Relaxed surfaces of Cu5Sn4 (C2)

Miller indices refer to the conventional cell with roughly a = 11.1 Å, b = 7.3 Å, c = 8.5 Å, beta = 112.4°. A slab's termination, or an adsorbate's site, needn't be the most stable one. Unless it was free, the lattice is the bulk crystal's, which may come from another functional.

A (20-1) slab (20 Cu and 16 Sn atoms), relaxed in r2SCAN with the first 14 atoms held:
36
Lattice="7.3071 0 0 3.6536 8.1714 0 0 0 24.5312" pbc="T T F"
Cu 7.313 8.043 10.385
Sn 4.704 7.89 10.56
Cu 6.181 5.665 10.744
Sn 7.31 3.299 11.304
Cu 6.014 0.814 11.388
Sn 8.667 6.351 11.838
Cu 2.543 3.986 12.096
Sn 3.625 1.553 12.435
Cu 6.196 7.291 12.774
Sn 5.014 4.926 13.032
Cu 6.014 2.291 13.482
Sn 3.657 7.977 13.566
Cu 2.528 5.612 14.126
Sn 8.358 3.386 14.31
Sn 3.954 7.532 7.285
Sn 1.454 3.208 7.723
Cu 9.552 5.643 7.807
Sn 7.059 6.397 8.223
Cu 2.284 0.717 8.293
Sn 4.68 1.705 8.591
Cu 6.214 3.907 8.949
Cu 7.25 1.593 9.091
Cu 9.573 7.465 9.422
Sn 3.731 4.694 9.73
Cu 2.329 2.297 10.253
Cu 3.702 3.187 14.467
Cu 2.379 0.611 14.708
Sn 7.523 6.471 15.253
Cu 5.925 3.957 15.399
Cu 4.936 6.34 15.381
Cu 7.301 1.505 15.696
Cu 9.962 7.338 16.008
Sn 4.774 1.406 16.239
Cu 2.327 2.339 16.442
Sn 3.318 4.785 16.745
Sn 5.077 8.165 17.339

A (20-1) slab (20 Cu and 16 Sn atoms), relaxed in r2SCAN with the first 18 atoms held:
36
Lattice="7.3071 0 0 3.6536 8.1714 0 0 0 24.5312" pbc="T T F"
Sn 3.954 7.532 6.035
Sn 1.454 3.208 6.473
Cu 9.552 5.643 6.557
Cu 2.284 0.717 7.043
Sn 7.059 6.397 6.973
Sn 4.68 1.705 7.341
Cu 6.214 3.907 7.699
Cu 7.25 1.593 7.841
Cu 9.573 7.465 8.172
Sn 3.731 4.694 8.48
Cu 2.329 2.297 9.003
Cu 7.313 8.043 9.135
Sn 4.704 7.89 9.31
Cu 6.181 5.665 9.494
Cu 6.014 0.814 10.138
Sn 7.31 3.299 10.054
Sn 8.667 6.351 10.588
Cu 2.543 3.986 10.846
Sn 3.643 1.516 11.205
Cu 6.226 7.206 11.576
Sn 4.988 4.83 11.652
Cu 6.031 2.322 12.271
Sn 3.671 8.157 12.299
Cu 2.65 5.676 12.813
Cu 3.648 3.183 13.191
Sn 8.319 3.623 13.295
Cu 2.397 0.677 13.434
Cu 4.955 6.405 13.913
Sn 7.557 6.573 14.01
Cu 5.835 4.013 14.156
Cu 7.335 1.563 14.478
Cu 9.998 7.382 14.724
Sn 4.804 1.465 15.018
Cu 2.357 2.362 15.218
Sn 3.446 4.847 15.468
Sn 5.118 8.125 16.034

A (20-1) slab (20 Cu and 16 Sn atoms), relaxed in r2SCAN with the first 18 atoms held:
36
Lattice="7.3071 0 0 3.6536 8.1714 0 0 0 24.5312" pbc="T T F"
Sn 5.077 8.165 5.942
Sn 3.318 4.785 6.537
Cu 2.327 2.339 6.839
Sn 4.774 1.406 7.042
Cu 9.962 7.338 7.273
Cu 7.301 1.505 7.586
Cu 5.925 3.957 7.882
Cu 4.936 6.34 7.9
Sn 7.523 6.471 8.028
Cu 2.379 0.611 8.573
Cu 3.702 3.187 8.815
Sn 8.358 3.386 8.972
Cu 2.528 5.612 9.155
Sn 3.657 7.977 9.715
Cu 6.014 2.291 9.799
Sn 5.014 4.926 10.249
Cu 6.196 7.291 10.507
Sn 3.625 1.553 10.846
Cu 2.529 3.992 11.188
Sn 8.625 6.337 11.437
Cu 5.982 0.854 11.929
Sn 7.351 3.221 12.042
Cu 6.184 5.63 12.513
Sn 4.639 7.796 12.761
Cu 7.296 8.085 12.885
Cu 2.346 2.264 13.041
Sn 3.738 4.66 13.55
Cu 9.517 7.46 13.878
Cu 7.223 1.548 14.234
Cu 6.21 3.892 14.345
Sn 4.652 1.7 14.737
Cu 2.252 0.679 14.986
Sn 7.059 6.386 15.035
Cu 9.545 5.607 15.457
Sn 1.438 3.178 15.565
Sn 3.919 7.508 16.019

A (20-1) slab with H added as an adsorbate (20 Cu, 1 H and 16 Sn atoms), relaxed in r2SCAN with the first 18 atoms held:
37
Lattice="7.3071 0 0 3.6536 8.1714 0 0 0 24.5312" pbc="T T F"
Sn 3.954 7.532 6.035
Sn 1.454 3.208 6.473
Cu 9.552 5.643 6.557
Cu 2.284 0.717 7.043
Sn 7.059 6.397 6.973
Sn 4.68 1.705 7.341
Cu 6.214 3.907 7.699
Cu 7.25 1.593 7.841
Cu 9.573 7.465 8.172
Sn 3.731 4.694 8.48
Cu 2.329 2.297 9.003
Cu 7.313 8.043 9.135
Sn 4.704 7.89 9.31
Cu 6.181 5.665 9.494
Cu 6.014 0.814 10.138
Sn 7.31 3.299 10.054
Sn 8.667 6.351 10.588
Cu 2.543 3.986 10.846
Sn 3.655 1.524 11.19
Cu 6.23 7.199 11.542
Sn 5.013 4.795 11.672
Cu 6.017 2.315 12.307
Sn 10.953 8.163 12.272
Cu 2.68 5.647 12.826
Cu 3.624 3.183 13.183
Sn 8.3 3.592 13.252
Cu 2.393 0.689 13.372
Cu 4.972 6.445 13.793
Sn 7.591 6.6 13.948
Cu 5.849 3.956 14.23
Cu 7.368 1.523 14.481
Cu 10.088 7.325 14.749
Sn 4.806 1.355 14.967
Cu 2.392 2.354 15.188
Sn 3.522 4.789 15.557
H 5.421 4.343 15.749
Sn 5.222 8.087 15.976

A (20-1) slab with H added as an adsorbate (20 Cu, 1 H and 16 Sn atoms), relaxed in r2SCAN with the first 18 atoms held:
37
Lattice="7.3071 0 0 3.6536 8.1714 0 0 0 24.5312" pbc="T T F"
Sn 3.954 7.532 6.035
Sn 1.454 3.208 6.473
Cu 9.552 5.643 6.557
Cu 2.284 0.717 7.043
Sn 7.059 6.397 6.973
Sn 4.68 1.705 7.341
Cu 6.214 3.907 7.699
Cu 7.25 1.593 7.841
Cu 9.573 7.465 8.172
Sn 3.731 4.694 8.48
Cu 2.329 2.297 9.003
Cu 7.313 8.043 9.135
Sn 4.704 7.89 9.31
Cu 6.181 5.665 9.494
Cu 6.014 0.814 10.138
Sn 7.31 3.299 10.054
Sn 8.667 6.351 10.588
Cu 2.543 3.986 10.846
Sn 3.64 1.512 11.198
Sn 4.971 4.778 11.641
Cu 6.203 7.19 11.561
Sn 0.026 0.018 12.332
Cu 5.998 2.301 12.297
Cu 2.661 5.692 12.803
Cu 3.592 3.136 13.217
Sn 8.287 3.611 13.153
Cu 2.458 0.63 13.448
Cu 4.969 6.393 13.838
Sn 7.583 6.524 13.98
Cu 5.822 4.003 14.155
Cu 7.247 1.633 14.574
Cu 10.006 7.378 14.742
Sn 4.699 1.437 15.073
Cu 2.253 2.39 15.211
Sn 3.48 4.819 15.433
H 8.122 2.053 15.938
Sn 5.157 8.006 16.057

A (20-1) slab with H added as an adsorbate (20 Cu, 1 H and 16 Sn atoms), relaxed in r2SCAN with the first 18 atoms held:
37
Lattice="7.3071 0 0 3.6536 8.1714 0 0 0 24.5312" pbc="T T F"
Sn 5.077 8.165 5.942
Sn 3.318 4.785 6.537
Cu 2.327 2.339 6.839
Sn 4.774 1.406 7.042
Cu 9.962 7.338 7.273
Cu 7.301 1.505 7.586
Cu 5.925 3.957 7.882
Cu 4.936 6.34 7.9
Sn 7.523 6.471 8.028
Cu 2.379 0.611 8.573
Cu 3.702 3.187 8.815
Sn 8.358 3.386 8.972
Cu 2.528 5.612 9.155
Sn 3.657 7.977 9.715
Cu 6.014 2.291 9.799
Sn 5.014 4.926 10.249
Cu 6.196 7.291 10.507
Sn 3.625 1.553 10.846
Cu 2.533 3.986 11.176
Sn 8.602 6.317 11.416
Cu 5.985 0.868 11.924
Sn 7.349 3.237 12.006
Cu 6.173 5.643 12.525
Sn 4.636 7.879 12.756
Cu 7.283 8.036 12.851
Cu 2.331 2.284 13.054
Sn 3.69 4.741 13.494
Cu 9.557 7.426 13.836
Cu 6.102 3.91 14.304
Cu 7.334 1.681 14.359
Sn 4.685 1.593 14.591
Cu 2.281 0.628 14.976
Sn 7.08 6.377 15.06
H 7.15 3.09 15.327
Cu 9.547 5.626 15.479
Sn 1.924 3.098 15.759
Sn 3.931 7.518 16.009

A (20-1) slab with H added as an adsorbate (20 Cu, 1 H and 16 Sn atoms), relaxed in r2SCAN with the first 18 atoms held:
37
Lattice="7.3071 0 0 3.6536 8.1714 0 0 0 24.5312" pbc="T T F"
Sn 3.954 7.532 6.035
Sn 1.454 3.208 6.473
Cu 9.552 5.643 6.557
Cu 2.284 0.717 7.043
Sn 7.059 6.397 6.973
Sn 4.68 1.705 7.341
Cu 6.214 3.907 7.699
Cu 7.25 1.593 7.841
Cu 9.573 7.465 8.172
Sn 3.731 4.694 8.48
Cu 2.329 2.297 9.003
Cu 7.313 8.043 9.135
Sn 4.704 7.89 9.31
Cu 6.181 5.665 9.494
Cu 6.014 0.814 10.138
Sn 7.31 3.299 10.054
Sn 8.667 6.351 10.588
Cu 2.543 3.986 10.846
Sn 3.647 1.511 11.192
Cu 6.217 7.213 11.565
Sn 4.989 4.829 11.657
Cu 6.004 2.316 12.238
Sn 10.946 8.147 12.321
Cu 2.687 5.694 12.867
Cu 3.609 3.169 13.151
Sn 8.318 3.665 13.218
Cu 2.354 0.678 13.431
Cu 5.019 6.42 13.891
Sn 7.605 6.615 13.945
Cu 5.875 4 14.119
Cu 7.336 1.629 14.401
Cu 10.024 7.383 14.815
Sn 4.812 1.573 14.975
Cu 2.297 2.373 15.185
Sn 3.611 4.746 15.46
Sn 5.133 8.126 16.089
H 10.521 7.679 16.325

A (20-1) slab with CO added as an adsorbate (1 C, 20 Cu, 1 O and 16 Sn atoms), relaxed in r2SCAN with the first 18 atoms held:
38
Lattice="7.3071 0 0 3.6536 8.1714 0 0 0 24.5312" pbc="T T F"
Sn 3.954 7.532 6.035
Sn 1.454 3.208 6.473
Cu 9.552 5.643 6.557
Cu 2.284 0.717 7.043
Sn 7.059 6.397 6.973
Sn 4.68 1.705 7.341
Cu 6.214 3.907 7.699
Cu 7.25 1.593 7.841
Cu 9.573 7.465 8.172
Sn 3.731 4.694 8.48
Cu 2.329 2.297 9.003
Cu 7.313 8.043 9.135
Sn 4.704 7.89 9.31
Cu 6.181 5.665 9.494
Cu 6.014 0.814 10.138
Sn 7.31 3.299 10.054
Sn 8.667 6.351 10.588
Cu 2.543 3.986 10.846
Sn 3.655 1.543 11.214
Sn 4.986 4.763 11.631
Cu 6.232 7.235 11.557
Cu 6.021 2.308 12.288
Sn 3.65 8.165 12.26
Cu 2.683 5.643 12.812
Cu 3.629 3.157 13.311
Sn 8.346 3.578 13.281
Cu 2.412 0.74 13.48
Cu 5.021 6.447 13.685
Sn 7.59 6.562 13.942
Cu 5.896 4.02 14.14
Cu 7.351 1.514 14.461
Cu 9.992 7.367 14.678
Sn 4.836 1.454 15.026
Cu 2.334 2.308 15.403
Sn 3.736 4.964 15.469
Sn 5.074 7.919 15.981
C 1.985 2.815 17.136
O 1.705 3.075 18.209

A (20-1) slab with CO added as an adsorbate (1 C, 20 Cu, 1 O and 16 Sn atoms), relaxed in r2SCAN with the first 18 atoms held:
38
Lattice="7.3071 0 0 3.6536 8.1714 0 0 0 24.5312" pbc="T T F"
Sn 5.077 8.165 5.942
Sn 3.318 4.785 6.537
Cu 2.327 2.339 6.839
Sn 4.774 1.406 7.042
Cu 9.962 7.338 7.273
Cu 7.301 1.505 7.586
Cu 5.925 3.957 7.882
Cu 4.936 6.34 7.9
Sn 7.523 6.471 8.028
Cu 2.379 0.611 8.573
Cu 3.702 3.187 8.815
Sn 8.358 3.386 8.972
Cu 2.528 5.612 9.155
Sn 3.657 7.977 9.715
Cu 6.014 2.291 9.799
Sn 5.014 4.926 10.249
Cu 6.196 7.291 10.507
Sn 3.625 1.553 10.846
Cu 2.547 4.013 11.209
Sn 8.627 6.343 11.424
Cu 5.983 0.809 11.92
Sn 7.346 3.241 12.029
Cu 6.19 5.627 12.501
Sn 4.657 7.767 12.753
Cu 7.33 8.089 12.878
Cu 2.359 2.287 13.012
Sn 3.635 4.742 13.662
Cu 9.544 7.334 13.907
Cu 7.18 1.518 14.114
Cu 6.132 3.892 14.323
Sn 4.672 1.666 14.76
Cu 2.277 0.712 14.921
Sn 7.005 6.383 15.008
Sn 8.649 3.188 15.425
Cu 9.499 5.683 15.779
Sn 3.914 7.73 16.051
C 9.306 5.601 17.614
O 9.147 5.547 18.74

A (110) slab (20 Cu and 16 Sn atoms), relaxed in r2SCAN with the first 17 atoms held:
36
Lattice="6.6179 0 0 2.6837 8.0401 0 0 0 25.1325" pbc="T T F"
Cu 1.107 1.858 10.285
Cu 4.687 7.405 10.504
Sn 4.627 4.907 11.263
Sn 3.516 1.21 11.559
Cu 7.01 6.515 11.62
Cu 5.818 2.557 11.738
Sn 1.624 4.002 11.808
Sn 9.232 8.037 12.05
Cu 5.032 7.203 13.082
Cu 3.82 3.226 13.264
Cu 6.172 4.633 13.36
Sn 7.385 6.746 14.3
Sn 6.154 2.289 14.506
Cu 1.776 3.979 14.562
Cu 3.221 7.878 14.725
Sn 2.807 1.322 14.92
Sn 4.118 5.352 14.874
Sn 6.23 7.032 7.602
Cu 8.616 6.158 7.94
Sn 0.848 0.151 8.036
Sn 2.3 3.67 8.451
Cu 4.361 5.471 8.688
Cu 3.111 1.263 8.916
Sn 5.404 2.776 8.918
Cu 6.781 5.158 9.447
Cu 7.804 8.033 9.627
Cu 2.452 5.99 10.312
Cu 6.481 4.625 16.052
Cu 5.199 0.501 16.273
Cu 2.084 6.035 16.48
Sn 2.043 3.588 17.392
Cu 4.344 5.219 17.434
Cu 3.198 1.263 17.503
Sn 3.613 7.955 17.493
Sn 5.47 2.767 17.745
Sn 6.527 6.706 17.928

A (110) slab (20 Cu and 16 Sn atoms), relaxed in r2SCAN with the first 18 atoms held:
36
Lattice="6.6179 0 0 2.6837 8.0401 0 0 0 25.1325" pbc="T T F"
Sn 6.23 7.032 6.352
Cu 8.616 6.158 6.69
Sn 0.848 0.151 6.786
Sn 2.3 3.67 7.201
Cu 4.361 5.471 7.438
Cu 3.111 1.263 7.666
Sn 5.404 2.776 7.668
Cu 6.781 5.158 8.197
Cu 7.804 8.033 8.377
Cu 1.107 1.858 9.035
Cu 2.452 5.99 9.062
Cu 4.687 7.405 9.254
Sn 4.627 4.907 10.013
Sn 3.516 1.21 10.309
Cu 7.01 6.515 10.37
Cu 5.818 2.557 10.488
Sn 1.624 4.002 10.558
Sn 9.232 8.037 10.8
Cu 5.04 7.226 11.812
Cu 3.834 3.211 12.001
Cu 6.15 4.61 12.134
Sn 7.328 6.73 13.134
Cu 1.775 3.957 13.377
Cu 3.164 7.884 13.424
Sn 6.118 2.339 13.459
Sn 4.062 5.369 13.594
Sn 2.72 1.362 13.656
Cu 6.45 4.654 14.849
Cu 5.18 0.476 15.087
Cu 2.067 6.014 15.274
Cu 3.171 1.263 16.241
Sn 2.015 3.586 16.212
Cu 4.323 5.222 16.171
Sn 3.611 7.942 16.216
Sn 5.446 2.772 16.575
Sn 6.505 6.705 16.721

A (110) slab with H added as an adsorbate (20 Cu, 1 H and 16 Sn atoms), relaxed in r2SCAN with the first 18 atoms held:
37
Lattice="6.6179 0 0 2.6837 8.0401 0 0 0 25.1325" pbc="T T F"
Sn 6.527 6.706 5.955
Sn 5.47 2.767 6.138
Cu 3.198 1.263 6.379
Cu 4.344 5.219 6.448
Sn 3.613 7.955 6.389
Sn 2.043 3.588 6.491
Cu 2.084 6.035 7.403
Cu 5.199 0.501 7.61
Cu 6.481 4.625 7.83
Sn 2.807 1.322 8.962
Sn 4.118 5.352 9.008
Cu 3.221 7.878 9.157
Cu 1.776 3.979 9.321
Sn 6.154 2.289 9.376
Sn 7.385 6.746 9.583
Cu 6.172 4.633 10.523
Cu 3.82 3.226 10.619
Cu 5.032 7.203 10.8
Sn 2.723 8.03 11.833
Sn 1.596 3.948 12.081
Cu 5.766 2.541 12.158
Cu 7.019 6.561 12.249
Sn 3.473 1.188 12.307
Sn 4.744 4.954 12.697
Cu 2.507 5.961 13.536
Cu 1.053 1.788 13.572
Cu 4.843 7.395 13.719
Cu 5.212 0.019 14.227
Cu 6.849 5.474 14.509
Cu 3.168 1.335 14.96
Sn 5.437 2.838 14.977
Sn 2.139 3.701 15.319
Cu 4.45 5.432 15.333
Sn 0.823 0.511 16.027
Cu 2.201 6.279 15.966
Sn 6.386 7.217 16.405
H 3.645 5.949 16.671

A (110) slab with H added as an adsorbate (20 Cu, 1 H and 16 Sn atoms), relaxed in r2SCAN with the first 18 atoms held:
37
Lattice="6.6179 0 0 2.6837 8.0401 0 0 0 25.1325" pbc="T T F"
Sn 6.23 7.032 6.352
Cu 8.616 6.158 6.69
Sn 0.848 0.151 6.786
Sn 2.3 3.67 7.201
Cu 4.361 5.471 7.438
Cu 3.111 1.263 7.666
Sn 5.404 2.776 7.668
Cu 6.781 5.158 8.197
Cu 7.804 8.033 8.377
Cu 1.107 1.858 9.035
Cu 2.452 5.99 9.062
Cu 4.687 7.405 9.254
Sn 4.627 4.907 10.013
Sn 3.516 1.21 10.309
Cu 7.01 6.515 10.37
Cu 5.818 2.557 10.488
Sn 1.624 4.002 10.558
Sn 9.232 8.037 10.8
Cu 5.014 7.22 11.812
Cu 3.828 3.198 11.99
Cu 6.151 4.598 12.155
Sn 7.36 6.745 13.034
Cu 1.755 3.953 13.37
Sn 6.117 2.325 13.473
Cu 3.182 7.868 13.497
Sn 2.716 1.365 13.62
Sn 4.047 5.333 13.569
Cu 6.451 4.642 14.891
Cu 5.137 0.458 15.086
Cu 2.048 6.027 15.202
Cu 3.089 1.244 16.198
Sn 2.004 3.601 16.224
Cu 4.278 5.235 16.154
Sn 3.529 7.911 16.372
Sn 5.335 2.778 16.552
Sn 6.436 6.731 16.627
H 6.927 6.488 18.272

A (110) slab with H added as an adsorbate (20 Cu, 1 H and 16 Sn atoms), relaxed in r2SCAN with the first 18 atoms held:
37
Lattice="6.6179 0 0 2.6837 8.0401 0 0 0 25.1325" pbc="T T F"
Sn 6.527 6.706 5.955
Sn 5.47 2.767 6.138
Cu 3.198 1.263 6.379
Cu 4.344 5.219 6.448
Sn 3.613 7.955 6.389
Sn 2.043 3.588 6.491
Cu 2.084 6.035 7.403
Cu 5.199 0.501 7.61
Cu 6.481 4.625 7.83
Sn 2.807 1.322 8.962
Sn 4.118 5.352 9.008
Cu 3.221 7.878 9.157
Cu 1.776 3.979 9.321
Sn 6.154 2.289 9.376
Sn 7.385 6.746 9.583
Cu 6.172 4.633 10.523
Cu 3.82 3.226 10.619
Cu 5.032 7.203 10.8
Sn 0.036 0.006 11.917
Cu 5.775 2.549 12.114
Sn 1.608 3.965 12.093
Cu 7.017 6.492 12.214
Sn 3.492 1.195 12.331
Sn 4.671 4.927 12.663
Cu 1.065 1.869 13.593
Cu 2.477 5.991 13.614
Cu 4.901 7.346 13.661
Cu 7.475 7.804 14.288
Cu 6.689 5.336 14.474
Sn 5.353 2.732 14.893
Cu 3.009 1.283 15.064
Cu 4.274 5.423 15.318
Sn 2.115 3.698 15.414
Sn 0.642 0.24 15.757
Cu 8.485 6.184 15.977
Sn 6.161 7.162 16.644
H 4.816 5.758 16.788

A (110) slab (20 Cu and 16 Sn atoms), relaxed in r2SCAN with the first 18 atoms held:
36
Lattice="6.6179 0 0 2.6837 8.0401 0 0 0 25.1325" pbc="T T F"
Sn 6.527 6.706 5.955
Sn 5.47 2.767 6.138
Cu 3.198 1.263 6.379
Cu 4.344 5.219 6.448
Sn 3.613 7.955 6.389
Sn 2.043 3.588 6.491
Cu 2.084 6.035 7.403
Cu 5.199 0.501 7.61
Cu 6.481 4.625 7.83
Sn 2.807 1.322 8.962
Sn 4.118 5.352 9.008
Cu 3.221 7.878 9.157
Cu 1.776 3.979 9.321
Sn 6.154 2.289 9.376
Sn 7.385 6.746 9.583
Cu 6.172 4.633 10.523
Cu 3.82 3.226 10.619
Cu 5.032 7.203 10.8
Sn 0.047 0.002 11.873
Cu 5.794 2.536 12.137
Sn 1.588 3.937 12.085
Sn 3.479 1.221 12.318
Cu 7.008 6.531 12.253
Sn 4.692 4.92 12.658
Cu 2.471 5.967 13.553
Cu 4.885 7.383 13.617
Cu 1.03 1.824 13.685
Cu 7.763 8.014 14.223
Cu 6.761 5.322 14.474
Cu 3.125 1.332 14.993
Sn 5.414 2.833 14.966
Cu 4.345 5.493 15.261
Sn 2.259 3.728 15.391
Sn 0.847 0.201 15.937
Cu 8.608 6.223 15.932
Sn 6.235 7.12 16.377

A (110) slab with CO added as an adsorbate (1 C, 20 Cu, 1 O and 16 Sn atoms), relaxed in r2SCAN with the first 18 atoms held:
38
Lattice="6.6179 0 0 2.6837 8.0401 0 0 0 25.1325" pbc="T T F"
Sn 6.527 6.706 5.955
Sn 5.47 2.767 6.138
Cu 3.198 1.263 6.379
Cu 4.344 5.219 6.448
Sn 3.613 7.955 6.389
Sn 2.043 3.588 6.491
Cu 2.084 6.035 7.403
Cu 5.199 0.501 7.61
Cu 6.481 4.625 7.83
Sn 2.807 1.322 8.962
Sn 4.118 5.352 9.008
Cu 3.221 7.878 9.157
Cu 1.776 3.979 9.321
Sn 6.154 2.289 9.376
Sn 7.385 6.746 9.583
Cu 6.172 4.633 10.523
Cu 3.82 3.226 10.619
Cu 5.032 7.203 10.8
Sn 9.279 8.016 11.729
Sn 1.654 4.018 12.027
Cu 5.766 2.573 12.224
Sn 3.388 1.253 12.279
Cu 6.96 6.578 12.453
Sn 4.565 4.976 12.609
Cu 4.617 7.454 13.447
Cu 1.016 1.901 13.711
Cu 2.335 6.057 13.933
Cu 5.432 0.509 13.955
Cu 6.77 4.476 14.119
Cu 3.173 1.189 14.915
Cu 4.475 5.346 15.171
Sn 5.406 2.683 15.444
Sn 2.354 3.557 15.476
Sn 6.677 6.809 15.458
Sn 0.982 0.065 15.92
Cu 2.363 5.93 16.485
C 1.969 5.77 18.255
O 8.322 5.68 19.358

A (110) slab with CO added as an adsorbate (1 C, 20 Cu, 1 O and 16 Sn atoms), relaxed in r2SCAN with the first 18 atoms held:
38
Lattice="6.6179 0 0 2.6837 8.0401 0 0 0 25.1325" pbc="T T F"
Sn 6.23 7.032 6.352
Cu 8.616 6.158 6.69
Sn 0.848 0.151 6.786
Sn 2.3 3.67 7.201
Cu 4.361 5.471 7.438
Cu 3.111 1.263 7.666
Sn 5.404 2.776 7.668
Cu 6.781 5.158 8.197
Cu 7.804 8.033 8.377
Cu 1.107 1.858 9.035
Cu 2.452 5.99 9.062
Cu 4.687 7.405 9.254
Sn 4.627 4.907 10.013
Sn 3.516 1.21 10.309
Cu 7.01 6.515 10.37
Cu 5.818 2.557 10.488
Sn 1.624 4.002 10.558
Sn 9.232 8.037 10.8
Cu 5.041 7.176 11.815
Cu 3.838 3.222 12.018
Cu 6.13 4.614 12.145
Sn 7.37 6.686 13.096
Sn 6.16 2.331 13.398
Cu 1.77 3.952 13.38
Cu 3.195 7.858 13.384
Sn 2.736 1.33 13.624
Sn 4.093 5.336 13.689
Cu 5.193 0.458 14.941
Cu 6.438 4.66 14.883
Cu 2.102 5.981 15.263
Sn 3.653 8.007 16.115
Cu 3.257 1.297 16.218
Sn 1.91 3.495 16.167
Cu 4.389 5.25 16.339
Sn 5.552 2.645 16.546
Sn 6.623 6.804 16.679
C 4.113 5.093 18.158
O 3.94 5.067 19.285

A (110) slab (20 Cu and 16 Sn atoms), relaxed in r2SCAN with the first 18 atoms held:
36
Lattice="6.6179 0 0 2.6837 8.0401 0 0 0 25.1325" pbc="T T F"
Sn 6.527 6.706 5.955
Sn 5.47 2.767 6.138
Cu 3.198 1.263 6.379
Cu 4.344 5.219 6.448
Sn 3.613 7.955 6.389
Sn 2.043 3.588 6.491
Cu 2.084 6.035 7.403
Cu 5.199 0.501 7.61
Cu 6.481 4.625 7.83
Sn 2.807 1.322 8.962
Sn 4.118 5.352 9.008
Cu 3.221 7.878 9.157
Cu 1.776 3.979 9.321
Sn 6.154 2.289 9.376
Sn 7.385 6.746 9.583
Cu 6.172 4.633 10.523
Cu 3.82 3.226 10.619
Cu 5.032 7.203 10.8
Sn 2.747 8.039 11.808
Sn 1.657 3.892 11.987
Cu 5.651 2.611 12.271
Sn 3.296 1.147 12.396
Cu 6.915 6.605 12.391
Sn 4.516 5.201 12.532
Cu 0.947 1.981 13.736
Cu 2.25 5.888 13.66
Cu 6.685 4.481 13.971
Cu 5.435 0.393 14.071
Cu 4.055 7.576 14.305
Cu 3.063 1.29 14.994
Cu 4.429 5.215 15.136
Sn 5.274 2.729 15.344
Sn 6.526 6.769 15.447
Sn 2.174 3.81 15.721
Cu 2.475 6.566 15.961
Sn 0.757 0.981 16.48

A (110) slab with H added as an adsorbate (20 Cu, 1 H and 16 Sn atoms), relaxed in r2SCAN with the first 18 atoms held:
37
Lattice="6.6179 0 0 2.6837 8.0401 0 0 0 25.1325" pbc="T T F"
Sn 6.527 6.706 5.955
Sn 5.47 2.767 6.138
Cu 3.198 1.263 6.379
Cu 4.344 5.219 6.448
Sn 3.613 7.955 6.389
Sn 2.043 3.588 6.491
Cu 2.084 6.035 7.403
Cu 5.199 0.501 7.61
Cu 6.481 4.625 7.83
Sn 2.807 1.322 8.962
Sn 4.118 5.352 9.008
Cu 3.221 7.878 9.157
Cu 1.776 3.979 9.321
Sn 6.154 2.289 9.376
Sn 7.385 6.746 9.583
Cu 6.172 4.633 10.523
Cu 3.82 3.226 10.619
Cu 5.032 7.203 10.8
Sn 2.766 8.035 11.816
Sn 1.659 3.929 11.999
Cu 5.645 2.621 12.297
Cu 6.975 6.574 12.297
Sn 3.281 1.164 12.371
Sn 4.507 5.201 12.545
Cu 0.96 1.981 13.73
Cu 2.226 5.9 13.738
Cu 5.4 0.435 14.024
Cu 6.694 4.48 14.026
Cu 3.911 7.6 14.436
Cu 3.055 1.263 14.981
Cu 4.404 5.231 15.158
Sn 5.246 2.729 15.345
Sn 6.526 6.789 15.359
Sn 2.192 3.758 15.74
Cu 2.445 6.508 16.124
Sn 0.754 1.046 16.533
H 7.695 6.59 16.966

A (110) slab with H added as an adsorbate (20 Cu, 1 H and 16 Sn atoms), relaxed in r2SCAN with the first 18 atoms held:
37
Lattice="6.6179 0 0 2.6837 8.0401 0 0 0 25.1325" pbc="T T F"
Sn 6.527 6.706 5.955
Sn 5.47 2.767 6.138
Cu 3.198 1.263 6.379
Cu 4.344 5.219 6.448
Sn 3.613 7.955 6.389
Sn 2.043 3.588 6.491
Cu 2.084 6.035 7.403
Cu 5.199 0.501 7.61
Cu 6.481 4.625 7.83
Sn 2.807 1.322 8.962
Sn 4.118 5.352 9.008
Cu 3.221 7.878 9.157
Cu 1.776 3.979 9.321
Sn 6.154 2.289 9.376
Sn 7.385 6.746 9.583
Cu 6.172 4.633 10.523
Cu 3.82 3.226 10.619
Cu 5.032 7.203 10.8
Sn 0.047 0.008 11.74
Sn 1.672 3.928 11.969
Cu 5.666 2.604 12.253
Sn 3.31 1.167 12.377
Cu 6.926 6.62 12.379
Sn 4.525 5.191 12.577
Cu 0.99 1.992 13.699
Cu 2.244 5.898 13.683
Cu 5.473 0.442 13.972
Cu 6.705 4.467 13.954
Cu 4.092 7.569 14.104
Cu 3.105 1.204 14.989
Cu 4.6 5.251 15.211
Sn 5.297 2.704 15.332
Sn 6.753 6.775 15.435
Sn 2.174 3.721 15.7
Cu 2.674 6.445 16.042
Sn 0.784 0.904 16.386
H 4.08 5.866 16.639
